Relaxed structures: amorphous Al36Hf35Zr29 oxide

A learned potential made each cell by melting and quenching, and DFT then relaxed it at 0 K.

A cell of the glass, with its volume free (Al12Hf12O62Zr10), relaxed in r2SCAN+rVV10:
96
Lattice="10.4237 0 0 0 10.4237 0 0 0 10.4237" pbc="T T T"
O 5.446 4.208 0.62
O 3.297 5.892 0.689
O 1.048 1.162 0.84
Hf 2.11 7.772 0.817
O 5.552 10.104 0.763
Al 10.14 10.384 0.913
O 0.731 4.278 1.004
Hf 9.028 4.431 0.994
O 0.44 8.827 0.999
O 7.416 5.804 1.161
O 7.777 2.752 1.267
Hf 5.689 2.274 1.521
Zr 5.22 6.097 1.521
O 3.794 1.304 1.831
O 3.979 7.994 1.965
O 9.617 6.052 2.229
O 9.394 0.71 2.353
O 6.61 7.689 2.46
O 1.694 6.891 2.588
O 6.549 0.825 2.74
Zr 0.603 2.064 2.737
Hf 5.587 9.378 2.661
Al 8.083 6.729 2.8
O 9.646 3.644 2.94
O 5.286 3.356 3.078
O 2.075 3.48 3.124
Hf 0.858 5.184 3.1
Al 3.352 0.775 3.481
Al 8.08 1.027 3.522
O 4.582 5.864 3.478
O 1.636 0.487 3.557
O 7.313 5.426 3.829
O 3.893 9.587 3.834
Zr 3.109 7.583 3.934
Hf 3.781 3.876 4.202
O 8.778 7.634 4.238
O 6.358 9.346 4.58
O 10.367 1.855 4.688
O 7.798 2.328 4.728
Hf 8.574 4.147 4.749
O 2.334 5.558 4.703
O 3.781 1.87 4.777
O 1.223 8.421 4.767
O 8.722 0.022 4.864
O 10.222 5.344 4.875
Al 7.908 8.821 5.225
Zr 5.989 6.08 5.348
Zr 0.534 10.365 5.257
O 4.443 7.522 5.424
Zr 10.32 7.188 5.714
O 4.509 4.765 5.929
Al 8.853 1.621 6.073
Al 5.335 8.92 6.168
O 2.206 3.119 6.301
O 7.498 4.914 6.305
O 6.797 7.742 6.331
O 9.313 8.837 6.45
O 5.182 0.242 6.532
O 2.277 10.187 6.493
O 9.535 3.291 6.653
Hf 3.542 1.447 6.837
Hf 2.56 5.104 6.797
O 1.788 6.997 6.929
O 10.287 0.929 7.023
O 7.791 1.176 7.436
Al 0.775 2.618 7.399
O 5.082 2.624 7.534
O 9.727 6.399 7.508
O 4.305 8.466 7.739
Zr 2.294 8.705 7.901
Al 6.044 1.036 7.999
Zr 8.766 4.691 8.008
O 1.065 4.289 8.213
Zr 8.774 9.797 8.285
O 1.945 1.631 8.404
O 3.662 5.135 8.475
O 0.322 8.877 8.583
O 6.687 9.793 8.577
O 6.883 5.177 8.839
O 4.299 0.591 8.854
Hf 5.233 3.964 9.05
Al 10.09 7.237 9.121
O 8.433 8.018 9.359
O 9.072 3.28 9.524
O 6.364 2.073 9.627
Hf 5.128 9.063 9.573
O 1.312 6.709 9.707
O 9.206 5.781 9.834
Al 7.44 6.597 9.925
O 2.935 9.165 9.942
Hf 2.1 4.717 9.995
O 8.993 0.461 10.059
Al 8.068 1.977 10.096
O 3.386 3.094 10.112
Zr 2.841 1.167 10.18
O 5.774 7.249 10.194

A cell of the glass, with its volume free (Al12Hf12O62Zr10), relaxed in r2SCAN+rVV10:
96
Lattice="10.4661 0 0 0 10.4661 0 0 0 10.4661" pbc="T T T"
O 9.057 9.852 0.124
O 4.388 3.081 0.26
Zr 9.929 7.895 0.309
O 1.12 1.529 0.6
Zr 7.075 9.904 0.751
Hf 6.297 3.245 0.995
Zr 5.277 7.011 1.135
O 3.308 7.972 1.11
Zr 10.354 3.571 1.228
O 1.795 4.3 1.183
O 6.772 5.211 1.185
O 6.018 1.11 1.266
O 3.288 0.851 1.516
O 4.046 5.378 1.531
O 8.35 7.812 1.734
O 8.094 2.601 1.92
O 5.649 8.922 1.939
O 9.489 5.141 2.018
O 0.532 7.846 2.016
Al 4.679 1.295 2.409
Al 2.243 7.952 2.514
Hf 1.514 0.87 2.569
O 10.046 0.023 2.76
O 5.066 2.989 2.816
Hf 7.79 5.826 2.796
O 0.048 2.431 2.853
Hf 3.028 4.428 2.961
O 5.777 6.622 3.087
O 7.619 10.131 3.05
O 2.516 2.481 3.43
Hf 9.384 8.715 3.381
O 2.313 9.513 3.35
Hf 8.597 1.567 3.522
O 2.871 6.627 3.521
Al 6.035 9.465 3.504
O 4.951 0.324 3.842
O 1.275 4.715 4.041
O 7.131 4.428 4.107
O 8.238 7.206 4.282
Al 5.629 3.23 4.517
O 0.548 8.079 4.578
O 4.34 4.6 4.661
O 1.028 0.787 4.757
Hf 4.667 6.591 4.78
O 7.023 2.082 4.856
Zr 0.956 2.798 4.883
O 5.667 8.501 4.916
O 9.419 2.845 4.997
Al 1.662 9.612 5.035
Hf 1.124 6.296 5.274
O 8.735 9.538 5.335
Al 4.646 0.461 5.565
O 4.514 2.202 5.65
Zr 8.098 4.094 5.903
O 6.383 6.075 5.939
O 9.641 5.468 6.001
O 2.985 6.946 5.965
Zr 7.368 7.96 5.981
O 3.165 10.135 6.025
O 1.893 3.574 6.41
O 0.933 9.321 6.688
Al 9.676 9.479 6.843
O 5.875 10.425 6.787
O 5.957 3.783 7.052
Zr 3.665 3.362 7.201
O 0.985 6.402 7.322
O 8.962 7.897 7.345
O 8.305 2.65 7.39
Al 2.307 9.91 7.568
O 3.912 5.352 7.741
O 6.065 7.691 7.661
Zr 6.488 1.738 7.763
Al 9.699 6.295 7.77
Al 2.669 6.732 7.761
O 9.419 0.273 7.969
Hf 6.006 5.663 8.016
O 8.13 5.163 8.079
O 3.188 8.447 8.156
O 4.467 1.742 8.307
O 1.766 0.782 8.55
Zr 5.343 9.361 8.602
Al 8.459 3.562 8.883
O 2.572 3.358 9.028
O 6.679 0.291 9.251
O 6.91 3.084 9.545
Hf 10.431 0.602 9.592
O 9.85 6.408 9.552
O 2.414 6.625 9.576
O 9.718 2.843 9.839
O 5.139 5.906 9.792
O 3.792 10.008 9.793
Hf 3.154 1.548 10.017
Al 2.67 8.448 9.988
O 0.996 9.129 9.964
O 6.223 8.364 10.142
Hf 3.245 4.87 10.185

A cell of the glass, with its volume free (Al14Hf12O65Zr10), relaxed in r2SCAN+rVV10:
101
Lattice="10.5949 0 0 0 10.5949 0 0 0 10.5949" pbc="T T T"
O 4.977 1.921 0.001
O 6.349 4.451 0.051
O 3.39 8.144 0.333
O 8.772 8.079 0.277
Zr 7.103 9.216 0.507
Al 0.952 0.684 0.651
O 7.606 0.69 0.718
O 1.395 6.077 0.69
Hf 6.784 2.573 0.834
Hf 1.311 4.029 0.833
O 9.215 5.279 0.849
O 2.654 0.189 1.032
O 6.466 7.184 0.989
Hf 10.349 7.205 1.108
O 3.364 4.584 1.181
O 5.302 9.892 1.413
O 10.256 0.019 1.588
O 1.433 2.14 1.569
Zr 2.974 6.911 1.786
O 8.471 2.675 2.051
O 1.34 8.159 2.146
O 5.495 3.183 2.38
Hf 8.723 0.629 2.568
Al 2.701 1.238 2.566
O 4.788 6.118 2.623
Al 6.447 6.633 2.628
O 7.627 9.504 2.555
O 0.531 4.219 2.793
Al 4.174 4.404 2.789
Zr 9.078 4.55 2.76
O 9.834 6.576 2.918
O 4.262 0.683 3.346
O 7.242 5.25 3.307
Zr 5.739 9.841 3.405
O 3.075 2.901 3.542
Al 1.85 8.977 3.629
O 2.821 5.472 3.701
O 3.476 8.202 3.719
O 1.82 0.169 3.779
O 6.784 1.103 3.751
O 6.134 7.812 3.94
Hf 5.117 2.321 4.222
Al 1.654 4.224 4.166
O 9.314 0.161 4.625
O 5.041 4.446 4.595
Al 10.116 6.747 4.642
O 8.563 2.949 4.719
O 0.725 8.173 4.697
Zr 4.357 6.538 4.846
O 8.82 7.969 4.918
O 9.047 5.269 4.969
O 1.002 2.842 5.139
O 0.761 5.436 5.372
Hf 7.107 4.613 5.451
Al 7.174 8.001 5.539
O 6.534 9.813 5.536
Zr 2.149 1.247 5.617
Zr 7.868 1.207 5.653
O 4.104 1.558 5.929
O 6.331 2.656 5.904
O 6.338 6.368 5.88
Hf 10.112 9.271 5.894
Hf 9.94 3.723 6.086
O 1.395 10.119 6.369
O 3.285 6.035 6.5
O 10.429 7.531 6.999
O 9.409 1.861 7.06
O 4.885 8.154 7.074
O 8.328 4.39 7.249
O 7.846 8.4 7.2
Al 5.267 1.848 7.322
Zr 1.154 6.076 7.371
O 7.047 0.921 7.546
O 1.74 1.653 7.594
O 0.674 4.101 7.616
Hf 6.173 9.542 7.807
Al 4.076 6.854 7.905
O 10.036 9.942 7.912
Al 1.153 0.036 8.144
O 4.904 3.336 8.093
O 4.777 0.438 8.332
O 2.445 7.137 8.547
Al 1.071 2.792 8.782
Hf 9.228 7.989 8.776
Zr 8.757 1.008 8.875
O 10.242 6.12 8.965
O 2.465 9.922 9.123
O 4.773 5.922 9.243
O 7.688 6.439 9.162
O 7.892 9.785 9.241
Zr 8.829 4.695 9.349
O 0.365 1.076 9.58
O 8.043 2.707 9.676
O 2.444 3.371 9.723
O 5.556 8.975 9.66
Al 2.095 8.326 9.761
Hf 4.388 3.829 9.854
O 10.557 3.576 9.998
O 0.4 8.419 10.006
Al 6.272 6.18 10.15
Hf 4.199 10.457 10.28

A cell of the glass, with its volume free (Al12Hf13O64Zr10), relaxed in r2SCAN+rVV10:
99
Lattice="10.5678 0 0 0 10.5678 0 0 0 10.5678" pbc="T T T"
O 4.623 1.274 0.134
Al 2.917 1.905 0.408
O 1.174 2.419 0.357
O 9.348 3.254 0.615
O 1.703 5.371 0.67
O 7.206 6.674 0.818
O 0.611 8.344 0.937
O 4.203 9.384 0.879
O 7.167 9.428 0.983
O 3.848 6.739 1.236
Zr 8.96 7.781 1.177
O 6.102 3.072 1.364
Hf 5.581 7.955 1.404
O 2.533 0.613 1.643
Zr 6.081 0.603 1.64
Zr 0.514 3.97 1.641
O 3.224 3.053 1.792
O 9.98 6.214 1.92
Hf 7.984 2.922 2.123
Hf 1.819 7.019 2.068
Al 3.464 9.896 2.435
O 7.782 1.08 2.623
Al 4.779 3.306 2.619
Al 2.498 1.742 3.003
O 5.286 9.71 2.954
O 0.942 2.564 3.118
O 8.9 8.392 3.097
O 4.931 1.621 3.21
O 9.45 3.897 3.155
O 4.616 4.911 3.214
O 3.062 8.331 3.15
O 1.323 5.295 3.28
O 6.118 7.455 3.294
O 6.971 3.728 3.768
O 0.925 7.707 3.87
O 2.795 0.16 3.993
Hf 9.908 6.53 4.025
Zr 6.014 5.689 4.281
O 8.021 5.902 4.446
O 3.026 2.615 4.505
Al 5.529 8.734 4.46
Al 8.52 4.189 4.636
Hf 1.349 3.829 4.704
Hf 8.873 9.561 4.761
O 0.276 10.116 4.796
Hf 2.042 9.002 4.991
Hf 4.216 1.139 5.27
O 8.807 1.003 5.372
O 10.154 4.921 5.401
O 5.043 7.252 5.513
O 6.915 9.342 5.531
O 9.494 7.824 5.625
O 4.389 9.653 5.59
O 6.074 1.694 5.804
O 5.343 4.665 6.055
O 8.043 3.675 6.244
O 2.591 4.416 6.158
O 0.618 2.745 6.264
Zr 0.111 0.784 6.519
Al 6.334 3.333 6.476
O 2.34 7.452 6.499
Hf 3.802 5.993 6.611
O 1.819 10.167 6.678
Hf 7.622 0.934 7.037
O 3.436 1.678 7.145
O 9.224 9.932 7.088
Zr 5.665 8.643 7.349
Hf 9.58 4.459 7.488
O 7.315 7.44 7.629
O 10.518 6.266 7.722
Zr 9.298 7.965 7.699
Hf 2.151 3.26 7.856
O 9.149 1.898 7.957
Al 2.693 0.227 8.075
O 6.455 2.562 8.059
O 4.949 6.625 8.051
Al 1.556 7.08 8.154
O 4.153 9.695 8.231
O 2.515 5.396 8.306
O 1.194 1.37 8.384
O 6.947 10.102 8.353
O 0.522 8.501 8.606
O 8.182 5.093 8.718
O 0.351 3.748 8.758
Zr 6.731 6.368 9.344
O 2.733 7.478 9.524
O 3.391 3.165 9.558
Hf 10.165 1.997 9.749
O 8.614 8.313 9.741
O 5.501 8.062 9.842
Al 3.753 8.937 9.799
O 2.296 10.159 9.751
Zr 5.66 2.756 9.862
O 5.417 4.835 9.94
Al 7.886 10.089 9.974
Al 0.699 9.439 10.091
O 9.805 0.002 10.169
Zr 3.439 5.572 10.163
O 7.274 1.249 10.442

A cell of the glass, with its volume free (Al12Hf12O62Zr10), relaxed in r2SCAN+rVV10:
96
Lattice="10.3742 0 0 0 10.3742 0 0 0 10.3742" pbc="T T T"
O 7.186 3.376 0.13
Zr 9.102 8.67 0.226
Al 3.013 7.772 0.251
O 5.663 0.121 0.544
Hf 7.558 5.384 0.469
Hf 1.318 10.333 0.535
Hf 7.429 1.277 0.61
O 1.513 4.006 0.69
O 3.274 1.306 0.987
Al 5.238 3.5 1.254
O 9.391 4.676 1.309
O 2.862 9.239 1.263
O 8.444 7.014 1.386
Al 0.063 3.268 1.536
O 0.855 1.617 1.72
O 3.665 6.803 1.729
Al 4.288 10.216 1.685
O 8.896 2.248 1.908
O 6.147 2.153 2.043
O 6.248 4.841 1.955
O 0.124 9.326 2.009
O 7.991 10.044 1.962
O 3.765 3.74 2.246
Zr 2.375 5.348 2.184
O 0.795 6.622 2.335
Al 9.493 5.993 2.516
O 5.2 8.895 2.483
Hf 2.633 2.137 2.829
Al 6.789 9.412 3.044
Zr 9.795 0.727 3.222
Zr 7.467 3.246 3.22
O 1.06 3.702 3.208
O 3.75 0.537 3.325
Al 0.291 8.227 3.392
Hf 4.739 7.067 3.474
O 8.48 4.931 3.686
O 9.362 7.167 3.89
O 6.657 7.913 4.031
O 1.313 0.991 4.064
O 3.116 5.825 4.087
O 1.761 8.311 4.341
O 8.581 1.92 4.424
O 6.757 0.035 4.501
O 9.738 9.533 4.466
O 6.21 3.031 4.737
O 5.783 5.695 4.715
Hf 7.781 6.439 4.859
Zr 2.719 10.054 4.899
O 3.05 3.103 4.965
Al 1.349 3.711 5.016
O 4.117 8.133 5.07
O 0.77 5.28 5.604
Hf 4.723 4.241 5.747
Hf 2.089 6.807 5.803
Hf 5.881 9.061 5.792
O 4.415 0.16 5.916
Zr 7.141 1.572 5.963
O 0.327 2.88 6.19
Al 9.481 9.079 6.162
O 7.931 8.173 6.269
O 2.137 0.712 6.601
O 8.355 5.775 6.591
O 0.415 7.99 6.633
O 3.361 5.409 6.788
O 5.262 2.528 6.941
O 9.496 0.24 7.011
Al 3.777 1.434 7.063
O 8.024 3.005 7.14
O 6.593 10.349 7.14
Zr 9.696 4.411 7.263
O 5.7 5.017 7.46
O 5.732 7.879 7.497
O 2.622 7.594 7.612
Zr 0.551 1.433 7.669
O 2.843 2.833 8.112
O 0.725 5.702 8.235
Hf 7.606 6.98 8.158
Hf 4.38 6.564 8.319
Al 0.853 7.536 8.339
O 4.211 0.669 8.603
Zr 6.539 3.412 8.561
O 0.144 3.213 8.756
O 8.242 5.059 8.889
O 9.431 7.595 8.862
Hf 5.726 9.767 8.996
O 6.901 1.358 9.097
Zr 1.922 4.359 9.105
O 1.737 1 9.32
Al 3.443 1.843 9.641
O 6.181 6.247 9.63
O 4.336 8.294 9.575
O 7.374 8.701 9.574
O 2.994 6.008 9.808
O 1.266 8.323 9.942
O 4.621 3.224 9.974
O 9.61 0.191 10.226

A cell of the glass, with its volume free (Al12Hf12O62Zr10), relaxed in r2SCAN+rVV10:
96
Lattice="10.6341 0 0 0 10.6341 0 0 0 10.6341" pbc="T T T"
O 8.739 1.113 0.024
O 5.827 6.593 0.042
Al 7.164 0.264 0.083
O 6.84 3.357 0.072
O 10.587 4.321 0.084
O 3.352 5.307 0.364
Hf 7.723 7.291 0.43
O 1.593 7.782 0.372
Al 3.311 7.261 0.57
Zr 5.435 4.753 0.72
O 7.892 9.351 0.73
O 3.076 0.411 0.811
Hf 1.828 3.788 0.896
Hf 8.703 4.117 0.892
O 5.898 0.483 1.175
Al 10.079 1.349 1.251
O 4.53 8.445 1.277
Al 4.515 10.179 1.434
O 7.3 5.402 1.634
Zr 0.292 6.773 1.68
O 0.977 2.148 1.776
O 3.493 2.978 2.047
O 8.986 2.596 2.21
O 1.42 5.158 2.227
O 9.55 5.301 2.351
O 2.984 7.043 2.434
O 9.351 7.824 2.447
Al 8.512 9.389 2.393
O 9.926 10.588 2.39
O 6.888 7.739 2.522
O 4.986 5.266 2.691
Zr 2.557 1.293 2.784
Hf 4.881 7.32 3.144
O 3.95 10.477 3.08
O 6.434 2.684 3.342
Hf 8.16 6.333 3.437
Al 2.274 5.891 3.638
Hf 4.704 3.468 3.697
Al 8.093 2.88 3.766
O 0.758 6.724 4.107
O 8.119 9.83 4.05
O 1.294 1.024 4.334
O 2.826 4.372 4.403
Zr 10.087 0.201 4.493
O 3.867 1.784 4.615
O 8.003 4.509 4.607
O 4.992 8.796 4.558
O 6.354 6.624 4.711
Al 4.535 10.615 4.759
O 3.473 6.705 4.874
O 9.016 1.944 4.981
O 8.663 7.309 5.186
Zr 6.949 8.686 5.367
O 5.216 4.303 5.478
O 10.571 9.267 5.494
O 6.076 0.144 5.639
Al 6.71 5.164 5.693
Zr 10.618 7.302 5.842
Al 3.636 5.046 5.871
O 3.225 10.191 5.903
Hf 2.581 1.838 6.314
Zr 3.561 8.236 6.322
O 0.708 2.044 6.84
Hf 9.604 2.945 6.771
O 10.207 4.892 6.833
O 7.255 2.768 7.021
O 2.907 3.826 6.989
O 1.681 7.753 7.029
O 7.976 9.428 6.955
O 5.457 8.284 7.094
Hf 7.155 0.72 7.238
O 4.022 6.112 7.247
O 6.89 5.574 7.395
O 9.123 1.052 7.689
O 3.466 1.319 7.938
O 9.835 7.274 7.9
Al 8.683 8.553 8.29
Hf 5.547 6.875 8.573
O 9.131 3.477 8.696
Zr 7.054 3.913 8.69
Zr 3.07 4.963 8.785
Hf 10.002 5.37 8.867
O 2.076 9.743 8.93
O 6.633 0.419 9.049
O 1.305 5.933 8.989
Hf 1.015 8.124 9.046
O 9.936 9.472 9.121
O 5.159 4.681 9.171
O 7.312 7.922 9.158
Al 9.754 0.589 9.251
O 3.689 7.252 9.392
Zr 2.434 0.933 9.598
O 2.508 3.16 9.731
O 8.117 5.405 9.805
O 0.48 1.168 10.161
O 9.79 6.992 10.575
